Relaxed structures from a DFT study of these cases:
- an O vacancy near the interface of amorphous SiO2 on amorphous InGaZnO4 (model 2)
- an O vacancy with added H near the interface of amorphous SiO2 on amorphous InGaZnO4 (model 2)

They can include metastable forms and reference structures, such as a clean host or a free molecule. Learned potentials proposed many of the starting structures, and made any amorphous part.

A periodic cell (Ga20HIn20O149Si35Zn20, charge +2, net moment 1 μB), relaxed in r2SCAN:
245
Lattice="11 0 0 0 11 0 0 0 26.7144" pbc="T T T"
In 8.413 5.865 0.114
In 10.993 9.047 0.067
Zn 9.032 1.183 0.22
O 7.001 1.512 0.16
O 3.526 9.071 0.176
O 7.25 4.011 0.544
Zn 10.728 3.555 0.573
O 6.697 6.958 0.762
O 6.75 9.53 0.929
Zn 5.887 0.242 0.966
O 9.725 10.559 0.988
Ga 2.537 10.541 1.089
Zn 2.662 7.581 1.239
O 9.71 7.802 1.276
Zn 2.355 2.557 1.683
O 3.928 6.237 1.698
O 4.218 0.086 1.781
O 9.572 2.45 1.824
O 1.426 9.198 1.81
O 1.024 4.097 1.988
O 1.604 0.864 2.149
O 9.072 5.342 2.115
In 8.459 9.219 2.235
Zn 10.554 0.707 2.422
Zn 10.682 6.565 2.353
In 7.866 3.449 2.555
In 5.692 6.661 2.585
O 3.463 3.3 3.017
O 1.448 6.841 2.957
In 2.78 5.23 3.154
O 6.58 1.987 3.311
Ga 4.532 10.247 3.421
O 7.436 7.64 3.46
O 8.904 10.782 3.53
O 6.718 5.063 3.63
Ga 1.595 8.596 3.618
In 10.976 3.551 3.685
O 3.5 8.742 3.709
Ga 8.461 5.991 3.834
O 6.319 10.169 3.778
Zn 4.801 2.362 3.977
Zn 1.883 0.809 4.216
O 0.126 1.613 4.26
Ga 7.336 0.651 4.368
O 9.112 4.07 4.398
O 4.385 6.224 4.433
O 3.817 0.609 4.452
O 10.011 6.771 4.453
O 0.886 9.989 4.625
Zn 10.054 0.073 5.121
O 1.473 4.595 5.051
Zn 6.847 8.676 5.106
Ga 5.701 5.116 5.297
Ga 3.668 7.686 5.445
O 8.578 1.313 5.61
O 4.554 3.594 5.602
O 1.743 7.746 5.57
Ga 2.718 3.539 6.03
O 4.973 8.979 5.972
In 0.235 6.254 6.058
O 6.613 6.729 6.113
O 6.102 0.954 6.2
O 8.23 9.568 6.164
O 2.313 1.734 6.277
In 4.244 0.04 6.445
In 8.979 3.204 6.366
O 7.021 4.226 6.389
Ga 1.048 9.427 6.46
O 10.898 10.897 6.926
O 9.541 5.261 7.107
O 3.903 6.667 7.071
Zn 7.766 0.351 7.226
Zn 6.048 2.692 7.169
Ga 7.73 5.799 7.271
O 2.635 9.878 7.256
Ga 0.809 1.42 7.367
O 10.791 2.935 7.436
Zn 5.53 7.711 7.458
O 10.863 8.311 7.549
Ga 9.056 8.858 7.599
O 2.713 4.01 7.812
O 7.949 2.206 8.085
O 1.031 6.046 8.218
Ga 2.898 5.791 8.279
O 8.29 7.36 8.338
O 4.361 0.61 8.534
Zn 10.872 4.471 8.607
Zn 3.219 2.405 8.768
O 8.305 10.103 8.839
O 5.321 3.111 8.919
O 7.053 5.342 9.017
O 5.357 8.694 9.024
O 1.559 1.305 9.062
In 3.522 9.701 9.12
Ga 0.549 7.681 9.263
Ga 8.501 2.633 9.748
O 2.401 7.904 9.725
Ga 5.527 4.697 9.805
O 3.945 5.705 9.847
Ga 8.637 6.124 9.786
O 9.352 4.314 10.069
Zn 9.665 10.643 10.131
In 6.962 9.03 10.226
In 5.223 1.372 10.29
O 9.876 1.526 10.268
O 10.351 6.763 10.367
O 0.022 9.265 10.396
Ga 0.66 1.934 10.508
O 3.583 2.619 10.738
O 0.96 3.741 10.908
O 7.194 2.034 10.986
O 3.378 10.55 11.023
Ga 3.515 7.112 11.135
O 7.848 7.226 11.086
O 5.933 10.625 11.284
Ga 2.708 3.938 11.592
O 5.872 4.845 11.663
O 8.56 9.835 11.686
In 1.508 9.961 11.654
O 5.169 7.916 11.777
Zn 10.36 4.383 11.921
O 0.895 0.928 12.012
In 9.691 8.026 12.041
O 2.833 5.7 12.285
Zn 6.751 3.382 12.418
O 2.691 8.288 12.447
In 7.427 0.396 12.504
In 6.54 6.588 12.602
In 4.382 9.723 12.706
O 8.588 3.7 12.921
O 10.72 6.114 12.973
O 2.965 3.293 13.324
Zn 1.487 6.992 13.307
O 0.295 8.883 13.355
O 6.231 1.947 13.564
O 10.837 3.046 13.706
O 8.252 7.357 13.691
In 1.54 1.773 13.784
H 10.316 5.971 13.843
O 2.347 10.596 13.819
O 8.992 1.044 13.924
Si 9.304 2.775 14.037
O 5.744 10.564 14.114
In 3.518 4.996 14.282
O 5.336 6.165 14.338
Si 1.111 9.774 14.479
Si 5.694 1.051 14.817
O 8.794 9.546 14.979
O 0.095 10.941 14.985
Si 9.495 10.977 15.148
O 2.239 6.437 15.152
Si 8.251 8.016 15.178
O 4.223 1.429 15.347
O 8.674 3.033 15.511
O 4.118 8.188 15.582
O 1.8 2.433 15.671
Si 5.379 7.168 15.654
O 6.718 8.035 15.694
O 1.531 8.869 15.726
O 6.703 1.299 16.072
Si 2.62 7.741 16.09
Si 3.266 2.39 16.233
O 4.013 3.935 16.178
O 9.138 7.181 16.228
O 9.155 0.662 16.549
Si 8.119 1.914 16.581
O 5.191 6.181 16.907
Si 9.55 5.938 17.235
Si 4.749 4.73 17.458
O 2.632 7.591 17.675
O 3.213 2 17.773
O 6.023 3.9 17.92
O 8.257 5.232 17.939
O 8.153 2.553 18.041
O 10.486 6.564 18.379
O 0.772 0.87 18.474
Si 7.509 3.938 18.58
O 3.696 4.884 18.637
Si 2.041 1.85 18.881
O 1.436 3.286 19.305
Si 2.692 8.009 19.252
O 9.885 9.855 19.357
O 3.081 9.554 19.495
Si 10.884 0.131 19.638
Si 10.947 6.731 19.928
O 1.28 7.627 19.909
O 3.798 7.113 19.988
O 2.9 1.169 20.071
Si 3.882 5.516 20.138
O 7.497 3.938 20.183
O 9.965 1.242 20.403
O 0.192 5.259 20.57
Si 2.595 10.668 20.589
Si 1.322 4.098 20.708
O 5.352 5.254 20.659
O 9.848 7.589 20.741
O 0.999 10.545 20.665
Si 9.35 9.124 20.757
O 2.73 4.844 21.035
O 7.751 9.159 21.058
Si 6.556 4.498 21.395
O 1.048 2.979 21.836
O 7.773 0.663 21.939
Si 9.395 0.746 21.853
O 9.861 10.154 21.948
O 3.206 10.518 22.042
O 5.898 3.301 22.25
O 7.343 5.552 22.291
Si 7.257 10.134 22.29
O 5.67 9.959 22.366
O 10.024 1.707 22.978
Si 4.418 10.682 23.074
Si 0.481 2.382 23.218
O 4.881 1.183 23.414
O 9.621 5.085 23.428
O 8.767 7.504 23.408
Si 5.325 2.709 23.622
Si 8.254 5.967 23.559
O 7.854 9.866 23.782
O 1.38 1.292 24.032
O 3.97 3.449 24.185
O 0.499 3.58 24.285
O 0.936 6.101 24.28
Si 8.856 8.758 24.427
O 3.91 10.008 24.441
Si 10.78 4.99 24.521
O 6.48 2.901 24.756
O 3.207 7.424 24.8
O 10.312 9.229 24.86
O 7.555 5.707 24.962
Si 2.058 6.441 25.391
Si 3.999 8.714 25.39
O 5.575 8.354 25.454
Si 1.215 1.312 25.657
Si 3.471 3.591 25.715
O 8.152 8.272 25.836
O 2.753 5.024 25.914
O 10.24 4.995 26.074
O 10.791 1.867 26.206
O 2.39 2.416 26.256
O 1.544 10.851 26.255
Si 6.379 2.975 26.373
O 1.302 7.195 26.608
Si 6.714 8.303 26.563
O 4.769 3.237 26.674

A periodic cell (Ga20HIn20O149Si35Zn20, charge +2, net moment 1 μB), relaxed in r2SCAN:
245
Lattice="11 0 0 0 11 0 0 0 26.7144" pbc="T T T"
O 4.711 3.216 0.003
In 10.957 9.042 0.035
In 8.369 5.884 0.112
O 3.447 9.101 0.073
Zn 8.996 1.195 0.231
O 6.966 1.529 0.194
Zn 10.695 3.566 0.601
O 7.189 4.034 0.593
O 6.591 6.953 0.718
Zn 5.842 0.228 0.92
O 6.718 9.526 0.907
O 9.7 10.558 0.969
Ga 2.499 10.532 1.075
Zn 2.654 7.592 1.207
O 9.679 7.805 1.256
Zn 2.333 2.547 1.715
O 3.896 6.251 1.718
O 4.191 0.053 1.765
O 9.551 2.444 1.835
O 1.431 9.173 1.814
O 1.008 4.085 2.012
O 9.056 5.356 2.103
O 1.584 0.847 2.158
In 8.434 9.238 2.212
Zn 10.671 6.591 2.342
Zn 10.536 0.709 2.427
In 7.863 3.46 2.573
In 5.674 6.66 2.587
O 3.448 3.295 3.045
O 1.43 6.833 2.984
In 2.766 5.231 3.172
O 6.586 2.013 3.367
O 7.425 7.648 3.424
Ga 4.543 10.245 3.412
O 8.917 10.8 3.515
O 6.722 5.078 3.647
Ga 1.64 8.586 3.624
In 10.997 3.546 3.735
O 3.542 8.726 3.714
Ga 8.46 6.011 3.823
O 6.332 10.182 3.775
Zn 4.797 2.37 4.005
Zn 1.9 0.806 4.225
O 0.138 1.601 4.286
Ga 7.356 0.655 4.377
O 9.12 4.082 4.399
O 10.006 6.793 4.443
O 3.839 0.596 4.464
O 4.4 6.212 4.462
O 0.922 9.976 4.639
Zn 10.061 0.037 5.131
O 1.496 4.608 5.081
Zn 6.875 8.676 5.086
Ga 5.723 5.119 5.321
Ga 3.714 7.663 5.485
O 8.602 1.311 5.63
O 4.577 3.595 5.637
O 1.814 7.74 5.583
In 0.259 6.306 6.038
O 5.011 8.962 5.989
Ga 2.744 3.566 6.082
O 6.673 6.752 6.118
O 8.312 9.547 6.07
O 6.139 0.948 6.239
O 2.357 1.746 6.279
In 8.976 3.221 6.36
O 7.03 4.242 6.42
In 4.282 0.019 6.459
Ga 1.101 9.439 6.47
O 10.945 10.905 6.941
O 9.573 5.309 7.086
O 3.992 6.617 7.141
Zn 7.817 0.393 7.246
Zn 6.07 2.691 7.192
Ga 0.838 1.451 7.342
Ga 7.783 5.833 7.276
O 2.689 9.845 7.288
O 10.819 2.967 7.359
Zn 5.593 7.723 7.481
O 10.907 8.275 7.471
Ga 9.122 8.866 7.52
O 2.745 4.013 7.872
O 8.003 2.285 8.129
O 1.055 6.068 8.226
Ga 2.923 5.813 8.364
O 8.334 7.436 8.402
Zn 10.905 4.498 8.509
O 4.418 0.553 8.555
O 8.439 10.175 8.722
Zn 3.299 2.343 8.779
O 1.577 1.41 9.034
O 5.314 3.039 8.968
O 7.164 5.356 8.997
O 5.486 8.709 9.051
In 3.591 9.63 9.15
Ga 0.671 7.737 9.248
O 2.62 7.683 9.645
Ga 8.576 2.693 9.803
Ga 5.69 4.636 9.772
Ga 8.734 6.186 9.838
Zn 9.967 10.65 9.866
O 3.906 5.395 10.01
O 0.539 9.507 10.003
O 9.503 4.399 10.079
In 7.194 8.979 10.152
In 5.331 1.237 10.325
O 9.962 1.562 10.283
O 10.441 6.961 10.431
Ga 0.736 2.07 10.502
O 3.557 2.363 10.883
O 7.274 2.102 11.034
O 1.213 3.832 10.954
O 3.581 10.556 11.05
Ga 3.572 7.076 11.223
O 7.925 7.18 11.185
Ga 3.084 4.152 11.33
O 6.208 10.535 11.324
O 8.882 9.811 11.393
O 6.085 4.791 11.533
In 1.615 10.084 11.682
Zn 10.672 4.688 11.797
O 5.259 7.709 11.789
O 1.083 1.105 12.001
In 9.691 8.067 12.222
In 7.828 0.466 12.314
O 2.742 5.764 12.348
O 2.783 8.382 12.399
In 4.634 9.565 12.625
Zn 6.035 3.317 12.706
In 6.669 6.393 12.743
O 4.033 3.553 12.989
O 10.841 6.306 13.034
In 2.673 1.815 13.111
O 9.831 3.688 13.286
O 0.404 9.085 13.318
Zn 1.573 7.231 13.406
O 6.314 1.634 13.517
O 8.286 7.464 13.766
O 2.397 10.772 13.783
O 7.316 4.515 13.892
H 10.468 6.024 13.883
O 8.661 0.064 14.073
Si 8.606 3.684 14.242
In 3.487 5.082 14.288
O 5.452 10.335 14.321
O 5.268 6.338 14.404
Si 1.163 10.004 14.515
O 2.149 3.137 14.731
Si 5.638 0.854 14.79
O 4.145 1.533 15.094
O 2.297 6.573 15.179
O 0.065 10.962 15.172
Si 9.488 10.598 15.341
Si 8.412 7.713 15.373
O 8.546 2.788 15.54
O 9.335 8.999 15.637
O 1.734 9.03 15.658
Si 5.47 7.161 15.812
Si 3.171 2.606 15.864
O 6.899 7.884 15.922
O 4.251 8.216 15.92
O 9.124 6.4 16.036
O 6.507 1.169 16.124
O 4.095 3.96 16.173
Si 2.688 7.844 16.166
O 8.975 0.393 16.649
Si 7.982 1.643 16.608
O 5.327 6.096 17.018
O 2.474 2.051 17.16
Si 9.613 5.557 17.367
Si 4.8 4.665 17.5
O 2.462 7.602 17.727
O 5.988 3.741 18.002
O 8.038 2.282 18.078
O 8.321 4.919 18.111
O 0.446 0.855 18.355
O 10.384 6.528 18.399
Si 1.74 1.832 18.579
O 3.666 4.784 18.612
Si 7.463 3.667 18.673
O 1.261 3.239 19.213
Si 2.599 7.948 19.312
O 9.819 9.778 19.394
O 2.849 1.111 19.514
Si 10.732 0.117 19.62
O 3.038 9.471 19.585
Si 10.86 6.675 19.954
O 3.704 7.001 19.992
O 1.188 7.58 19.984
Si 3.817 5.404 20.12
O 7.402 3.687 20.275
O 9.806 1.197 20.413
Si 2.566 10.786 20.414
O 0.109 5.187 20.568
O 0.97 10.695 20.593
Si 1.222 4.001 20.652
O 5.281 5.129 20.667
O 9.755 7.52 20.775
Si 9.277 9.062 20.789
O 2.648 4.707 20.977
O 7.678 9.116 21.079
Si 6.461 4.351 21.43
O 0.973 2.863 21.773
O 3.249 10.966 21.845
Si 9.312 0.691 21.881
O 7.693 0.614 21.987
O 9.814 10.106 21.96
O 5.769 3.177 22.291
O 7.258 5.411 22.315
O 5.566 9.947 22.317
Si 7.158 10.087 22.298
O 9.966 1.651 22.994
Si 4.326 10.71 23.007
Si 0.429 2.327 23.194
O 9.569 5.05 23.421
O 8.655 7.44 23.386
Si 8.178 5.892 23.556
O 4.894 1.079 23.651
Si 5.268 2.642 23.709
O 7.756 9.796 23.784
O 1.328 1.259 24.04
O 3.9 3.386 24.227
O 0.466 3.555 24.226
O 3.666 9.842 24.192
O 0.891 6.067 24.29
Si 8.776 8.691 24.407
Si 10.733 4.951 24.509
O 6.434 2.934 24.805
O 3.208 7.31 24.823
O 10.238 9.152 24.832
O 7.503 5.65 24.974
Si 3.916 8.694 25.296
Si 2.011 6.387 25.409
O 5.521 8.465 25.402
Si 1.147 1.298 25.662
Si 3.409 3.546 25.755
O 8.083 8.212 25.825
O 2.67 4.965 25.959
O 10.191 4.961 26.062
O 10.734 1.885 26.199
O 2.34 2.364 26.285
O 1.447 10.831 26.267
Si 6.331 2.991 26.421
Si 6.636 8.306 26.534
O 1.267 7.18 26.61

A periodic cell (Ga20HIn20O149Si35Zn20, charge +3), relaxed in r2SCAN:
245
Lattice="11 0 0 0 11 0 0 0 26.7144" pbc="T T T"
In 8.414 5.881 0.125
In 10.99 9.047 0.066
Zn 9.025 1.185 0.225
O 6.997 1.522 0.158
O 3.52 9.069 0.174
O 7.244 4.024 0.544
Zn 10.721 3.559 0.572
O 6.687 6.967 0.757
O 6.74 9.539 0.929
Zn 5.885 0.256 0.973
O 9.719 10.555 0.983
Ga 2.532 10.536 1.091
Zn 2.656 7.577 1.238
O 9.698 7.791 1.262
Zn 2.345 2.553 1.692
O 3.921 6.232 1.696
O 4.212 0.086 1.777
O 9.57 2.451 1.828
O 1.421 9.193 1.809
O 1.02 4.097 1.983
O 1.593 0.858 2.146
O 9.071 5.34 2.119
In 8.451 9.215 2.228
Zn 10.547 0.7 2.422
Zn 10.676 6.569 2.355
In 7.861 3.451 2.552
In 5.685 6.659 2.582
O 3.446 3.292 3.034
O 1.441 6.838 2.961
In 2.773 5.228 3.151
O 6.576 1.981 3.296
Ga 4.529 10.243 3.413
O 7.431 7.638 3.455
O 8.902 10.775 3.526
O 6.714 5.061 3.628
Ga 1.595 8.593 3.617
In 10.966 3.544 3.674
O 3.499 8.737 3.708
Ga 8.456 5.992 3.835
O 6.314 10.167 3.777
Zn 4.801 2.357 3.97
Zn 1.879 0.804 4.209
O 0.123 1.61 4.264
O 3.813 0.606 4.442
Ga 7.334 0.649 4.356
O 9.11 4.074 4.401
O 4.38 6.219 4.433
O 10.002 6.78 4.454
O 0.883 9.986 4.623
Zn 10.051 0.071 5.116
O 1.467 4.588 5.051
Zn 6.845 8.675 5.101
Ga 5.699 5.115 5.294
Ga 3.669 7.681 5.444
O 8.573 1.314 5.6
O 4.557 3.587 5.604
O 1.744 7.743 5.573
Ga 2.717 3.526 6.014
In 0.239 6.247 6.039
O 4.97 8.975 5.976
O 6.617 6.731 6.107
O 6.096 0.955 6.193
O 8.219 9.57 6.171
O 2.31 1.723 6.277
In 4.24 0.036 6.43
In 8.974 3.202 6.36
O 7.019 4.229 6.394
Ga 1.047 9.424 6.454
O 10.889 10.888 6.924
O 9.542 5.265 7.115
O 3.912 6.661 7.073
Zn 7.76 0.349 7.211
Zn 6.036 2.692 7.155
Ga 7.729 5.802 7.267
O 2.632 9.879 7.252
Ga 0.801 1.412 7.358
O 10.777 2.923 7.447
Zn 5.537 7.712 7.454
O 10.864 8.311 7.553
Ga 9.06 8.861 7.596
O 2.71 3.988 7.802
O 7.944 2.197 8.079
O 1.047 6.042 8.207
Ga 2.907 5.762 8.26
O 8.28 7.37 8.344
O 4.366 0.607 8.524
Zn 10.876 4.475 8.588
Zn 3.211 2.38 8.751
O 8.314 10.103 8.847
O 5.323 3.11 8.916
O 7.048 5.352 9.022
O 5.355 8.672 9.036
O 1.55 1.282 9.057
In 3.531 9.701 9.105
Ga 0.562 7.667 9.241
Ga 8.506 2.631 9.732
O 2.395 7.929 9.745
Ga 5.523 4.696 9.796
Ga 8.642 6.122 9.773
O 3.926 5.688 9.854
O 9.349 4.312 10.067
Zn 9.676 10.649 10.124
In 6.975 9.027 10.211
In 5.226 1.372 10.275
O 9.871 1.53 10.29
O 10.365 6.746 10.338
O 0.012 9.251 10.42
Ga 0.663 1.932 10.499
O 3.573 2.603 10.726
O 0.969 3.738 10.904
O 7.197 2.043 10.98
O 3.396 10.555 11.013
Ga 3.518 7.121 11.124
O 7.876 7.226 11.1
O 5.949 10.626 11.278
Ga 2.723 3.948 11.563
In 1.53 9.958 11.635
O 5.855 4.839 11.666
O 8.571 9.835 11.7
O 5.179 7.91 11.775
Zn 10.364 4.39 11.887
O 0.896 0.917 12.003
In 9.733 8.042 11.987
O 2.828 5.711 12.282
Zn 6.757 3.383 12.407
In 7.45 0.418 12.471
O 2.711 8.298 12.457
In 6.546 6.578 12.579
In 4.407 9.733 12.686
O 8.588 3.709 12.936
O 10.72 6.129 12.938
O 2.993 3.3 13.303
Zn 1.491 7.004 13.294
O 0.309 8.873 13.371
O 6.248 1.939 13.557
In 1.565 1.782 13.747
O 10.853 3.054 13.698
O 8.265 7.333 13.721
H 10.275 6 13.786
O 2.365 10.607 13.816
O 9 1.05 13.941
Si 9.324 2.783 14.032
O 5.759 10.552 14.127
In 3.529 5.008 14.251
O 5.357 6.175 14.346
Si 1.135 9.78 14.473
Si 5.71 1.046 14.809
O 8.823 9.54 15.035
O 0.112 10.938 14.989
O 2.248 6.44 15.154
Si 8.225 8.045 15.154
Si 9.521 10.99 15.154
O 4.244 1.432 15.35
O 8.726 3.055 15.528
O 1.806 2.432 15.645
O 4.138 8.176 15.628
Si 5.389 7.153 15.672
O 1.552 8.881 15.733
O 6.737 8.022 15.761
O 6.725 1.318 16.063
Si 2.627 7.741 16.094
Si 3.268 2.388 16.213
O 4.012 3.941 16.165
O 9.117 7.156 16.259
O 9.174 0.669 16.558
Si 8.142 1.921 16.566
O 5.25 6.151 16.925
Si 4.729 4.715 17.455
Si 9.221 6.297 17.57
O 2.613 7.575 17.683
O 3.202 2.018 17.759
O 8.176 5.212 17.943
O 8.168 2.561 18.037
O 5.98 3.852 17.952
O 0.763 0.874 18.465
O 10.458 6.541 18.462
Si 7.439 3.858 18.63
O 3.677 4.899 18.628
Si 2.034 1.852 18.868
O 1.433 3.29 19.308
Si 2.714 8.015 19.25
O 9.89 9.832 19.367
O 3.094 9.557 19.486
Si 10.885 0.127 19.633
O 1.296 7.633 19.918
O 3.808 7.112 19.994
O 2.898 1.172 20.053
Si 3.893 5.515 20.133
Si 10.993 6.734 20.051
O 7.506 3.921 20.214
O 9.959 1.234 20.391
O 0.221 5.249 20.614
O 5.378 5.248 20.612
O 1.005 10.533 20.646
Si 2.602 10.675 20.582
Si 1.356 4.07 20.73
O 9.851 7.592 20.776
Si 9.358 9.142 20.793
O 2.756 4.832 21.04
O 7.76 9.161 21.068
Si 6.544 4.503 21.424
O 1.075 2.951 21.843
O 7.771 0.667 21.922
Si 9.392 0.76 21.853
O 9.878 10.173 21.961
O 3.208 10.527 22.033
O 5.865 3.315 22.258
O 7.339 5.566 22.291
Si 7.248 10.143 22.298
O 5.664 9.958 22.359
O 10.017 1.731 22.966
Si 4.413 10.681 23.077
Si 0.482 2.38 23.232
O 4.887 1.18 23.41
O 9.621 5.11 23.417
O 8.746 7.526 23.401
Si 5.308 2.709 23.639
Si 8.251 5.985 23.569
O 7.858 9.889 23.782
O 1.369 1.286 24.041
O 3.948 3.438 24.191
O 0.494 3.592 24.273
O 0.934 6.108 24.273
Si 8.848 8.771 24.434
O 3.894 10.005 24.434
Si 10.774 5.001 24.52
O 6.47 2.914 24.757
O 3.206 7.42 24.796
O 10.31 9.228 24.855
O 7.556 5.718 24.967
Si 2.054 6.443 25.391
O 5.571 8.365 25.445
Si 3.993 8.713 25.39
Si 1.205 1.308 25.669
Si 3.458 3.59 25.726
O 8.141 8.286 25.835
O 2.741 5.023 25.914
O 10.232 5 26.068
O 10.78 1.872 26.201
O 2.38 2.413 26.263
O 1.533 10.845 26.258
Si 6.374 2.985 26.378
O 1.296 7.197 26.604
Si 6.702 8.313 26.563
O 4.761 3.241 26.676

A periodic cell (Ga20HIn20O149Si35Zn20, charge +1), relaxed in r2SCAN:
245
Lattice="11 0 0 0 11 0 0 0 26.7144" pbc="T T T"
In 8.415 5.855 0.112
In 10.994 9.052 0.071
Zn 9.032 1.183 0.22
O 6.997 1.503 0.153
O 3.528 9.072 0.175
O 7.251 4.004 0.537
Zn 10.723 3.551 0.588
O 6.702 6.956 0.758
O 6.764 9.53 0.921
Zn 5.895 0.24 0.985
O 9.731 10.562 0.988
Ga 2.539 10.546 1.093
Zn 2.659 7.583 1.24
O 9.712 7.808 1.279
Zn 2.353 2.568 1.689
O 3.935 6.242 1.692
O 4.219 0.089 1.782
O 9.553 2.442 1.801
O 1.424 9.206 1.805
O 1.018 4.097 1.996
O 1.609 0.873 2.146
O 9.068 5.344 2.108
In 8.464 9.228 2.245
Zn 10.554 0.726 2.425
Zn 10.681 6.57 2.361
In 7.868 3.449 2.559
In 5.694 6.667 2.586
O 1.459 6.85 2.935
O 3.492 3.323 2.983
In 2.792 5.243 3.164
O 6.577 1.993 3.314
Ga 4.532 10.257 3.429
O 7.438 7.645 3.459
O 8.906 10.801 3.529
O 6.719 5.069 3.634
Ga 1.598 8.603 3.619
In 0.001 3.588 3.728
O 3.503 8.751 3.694
Ga 8.46 5.992 3.834
O 6.324 10.179 3.76
Zn 4.797 2.38 3.988
Zn 1.887 0.83 4.227
O 0.127 1.632 4.244
Ga 7.331 0.66 4.382
O 9.11 4.076 4.391
O 4.396 6.243 4.429
O 10.022 6.765 4.433
O 3.823 0.62 4.458
O 0.886 10.01 4.612
Zn 10.058 0.097 5.121
O 1.486 4.627 5.051
Zn 6.84 8.681 5.102
Ga 5.702 5.131 5.309
Ga 3.668 7.699 5.445
O 1.748 7.764 5.542
O 8.584 1.331 5.612
O 4.546 3.617 5.596
O 4.977 8.992 5.957
Ga 2.72 3.585 6.063
In 0.217 6.306 6.086
O 6.618 6.735 6.131
O 8.23 9.572 6.137
O 6.116 0.958 6.195
O 2.317 1.771 6.26
In 8.978 3.228 6.369
O 7.011 4.233 6.399
Ga 1.044 9.452 6.448
In 4.249 0.051 6.458
O 10.914 10.929 6.92
O 9.522 5.287 7.109
O 3.899 6.678 7.062
Zn 7.786 0.369 7.234
Zn 6.064 2.688 7.184
O 2.638 9.873 7.243
Ga 7.712 5.798 7.311
Ga 0.827 1.452 7.366
O 10.808 2.972 7.4
Zn 5.52 7.724 7.459
O 10.841 8.291 7.462
Ga 9.043 8.849 7.571
O 2.709 4.074 7.832
O 7.974 2.238 8.083
O 1 6.077 8.228
Ga 2.888 5.873 8.328
O 8.264 7.384 8.38
O 4.359 0.593 8.534
Zn 10.888 4.481 8.603
Zn 3.253 2.47 8.789
O 8.333 10.123 8.802
O 5.316 3.082 8.92
O 1.585 1.389 9.05
O 5.377 8.71 9.022
O 7.085 5.314 9.056
In 3.512 9.682 9.123
Ga 0.573 7.753 9.246
O 2.48 7.795 9.631
Ga 8.515 2.666 9.753
Ga 5.544 4.659 9.827
Ga 8.666 6.149 9.827
O 3.973 5.667 9.862
Zn 9.767 10.626 10.033
O 9.402 4.354 10.085
O 0.314 9.478 10.073
In 7.021 9 10.195
In 5.196 1.307 10.323
O 9.881 1.536 10.257
O 10.34 6.947 10.409
Ga 0.664 1.956 10.505
O 3.607 2.618 10.764
O 0.969 3.756 10.93
O 7.196 2.037 10.959
O 3.436 10.565 11.027
Ga 3.53 7.084 11.13
O 7.824 7.191 11.142
O 6.014 10.575 11.3
Ga 2.72 3.935 11.609
O 8.691 9.812 11.618
O 5.851 4.797 11.691
In 1.526 10.002 11.657
O 5.157 7.874 11.788
O 0.9 0.956 12.012
Zn 10.374 4.354 11.976
In 9.612 7.961 12.199
O 2.832 5.698 12.295
In 7.551 0.407 12.412
Zn 6.722 3.332 12.446
O 2.661 8.292 12.386
In 6.502 6.541 12.64
In 4.416 9.686 12.698
O 8.57 3.669 12.922
O 10.702 6.086 13.03
O 2.946 3.29 13.343
Zn 1.479 6.99 13.276
O 0.278 8.893 13.326
O 6.248 1.833 13.526
O 10.823 3.057 13.742
In 1.528 1.774 13.804
O 8.193 7.333 13.772
O 2.309 10.592 13.825
O 9.002 1.048 13.928
H 10.387 5.886 13.934
Si 9.287 2.778 14.061
O 5.665 10.479 14.18
In 3.485 4.996 14.306
O 5.297 6.169 14.379
Si 1.077 9.768 14.479
Si 5.678 0.983 14.801
O 8.73 9.568 14.943
O 0.063 10.924 15.005
O 2.189 6.432 15.148
Si 8.191 8.045 15.242
Si 9.466 10.974 15.155
O 4.222 1.45 15.317
O 8.621 3.013 15.52
O 4.054 8.189 15.603
O 1.794 2.418 15.698
Si 5.327 7.188 15.683
O 6.65 8.074 15.734
O 1.474 8.856 15.729
O 6.675 1.256 16.068
Si 2.559 7.726 16.095
Si 3.271 2.381 16.233
O 4.001 3.934 16.198
O 9.078 7.31 16.348
O 9.128 0.649 16.561
Si 8.077 1.89 16.588
O 5.139 6.206 16.943
Si 9.6 5.917 17.125
Si 4.742 4.734 17.467
O 2.573 7.569 17.681
O 3.231 1.966 17.771
O 6.038 3.93 17.903
O 8.316 5.212 17.914
O 8.115 2.526 18.05
O 10.53 6.506 18.33
O 0.782 0.847 18.47
Si 7.531 3.955 18.555
O 3.699 4.845 18.662
Si 2.053 1.827 18.872
O 1.446 3.261 19.298
Si 2.655 7.985 19.255
O 9.888 9.839 19.342
O 3.058 9.528 19.496
Si 10.885 0.114 19.63
Si 10.926 6.693 19.882
O 1.253 7.607 19.933
O 3.772 7.093 19.983
O 2.905 1.145 20.07
Si 3.869 5.5 20.15
O 7.492 3.959 20.164
O 9.962 1.221 20.395
O 0.175 5.23 20.558
Si 2.588 10.648 20.588
Si 1.311 4.078 20.696
O 5.333 5.261 20.696
O 9.81 7.552 20.686
Si 9.339 9.094 20.728
O 0.992 10.539 20.673
O 2.713 4.827 21.044
O 7.74 9.142 21.04
Si 6.56 4.501 21.386
Si 9.398 0.716 21.843
O 1.036 2.954 21.822
O 7.776 0.644 21.931
O 9.851 10.119 21.93
O 3.204 10.497 22.041
O 5.92 3.292 22.243
O 7.35 5.55 22.288
Si 7.257 10.114 22.277
O 5.67 9.949 22.36
O 10.029 1.671 22.974
Si 4.419 10.675 23.067
Si 0.48 2.362 23.209
O 4.88 1.18 23.394
O 9.625 5.07 23.424
O 8.788 7.493 23.404
Si 5.334 2.703 23.611
Si 8.263 5.959 23.553
O 7.854 9.845 23.77
O 1.386 1.282 24.028
O 3.98 3.447 24.174
O 0.5 3.567 24.269
O 0.94 6.09 24.277
Si 8.864 8.749 24.421
O 3.921 10.009 24.441
Si 10.785 4.977 24.517
O 6.485 2.888 24.75
O 3.209 7.427 24.794
O 10.315 9.23 24.86
O 7.561 5.703 24.956
Si 2.062 6.441 25.386
Si 4.003 8.714 25.392
O 5.579 8.35 25.456
Si 1.22 1.313 25.654
Si 3.477 3.589 25.705
O 8.156 8.262 25.827
O 2.764 5.024 25.902
O 10.244 4.983 26.069
O 10.796 1.868 26.2
O 2.394 2.42 26.246
O 1.552 10.853 26.253
Si 6.382 2.966 26.368
O 1.305 7.196 26.599
Si 6.722 8.301 26.561
O 4.773 3.235 26.662
